Relaxed crystal structures

Mn2InC (R-3m), relaxed in r2SCAN:
{"group": "R-3m", "cell": {"a": 3.01, "c": 19.709}, "sites": [["C", "3a", 0, 0, 0], ["In", "3b", 0, 0, 0.5], ["Mn", "6c", 0, 0, 0.2832]]}

Cr2MnC (Pnma), relaxed in r2SCAN:
{"group": "Pnma", "cell": {"a": 5.263, "b": 6.568, "c": 4.569}, "sites": [["Mn", "4c", 0.0267, 0.25, 0.854], ["Cr", "8d", 0.1785, 0.0587, 0.3401], ["C", "4c", 0.8786, 0.25, 0.435]]}

MgMn2C (P63/mmc), relaxed in r2SCAN:
{"group": "P6_3/mmc", "cell": {"a": 2.945, "c": 13.666}, "sites": [["Mn", "4f", "1/3", "2/3", 0.0763], ["Mg", "2d", "1/3", "2/3", 0.75], ["C", "2a", 0, 0, 0]]}

Mn2ZnC (R-3m), relaxed in r2SCAN:
{"group": "R-3m", "cell": {"a": 2.856, "c": 19.182}, "sites": [["C", "3a", 0, 0, 0], ["Zn", "3b", 0, 0, 0.5], ["Mn", "6c", 0, 0, 0.2767]]}

Mn2ZnC (P4/nmm), relaxed in r2SCAN:
{"group": "P4/nmm", "origin": 2, "cell": {"a": 2.887, "c": 11.13}, "sites": [["C", "2c", 0.25, 0.25, 0.0967], ["Mn", "2c", 0.25, 0.25, 0.9142], ["Mn", "2c", 0.25, 0.25, 0.2729], ["Zn", "2c", 0.25, 0.25, 0.5742]]}
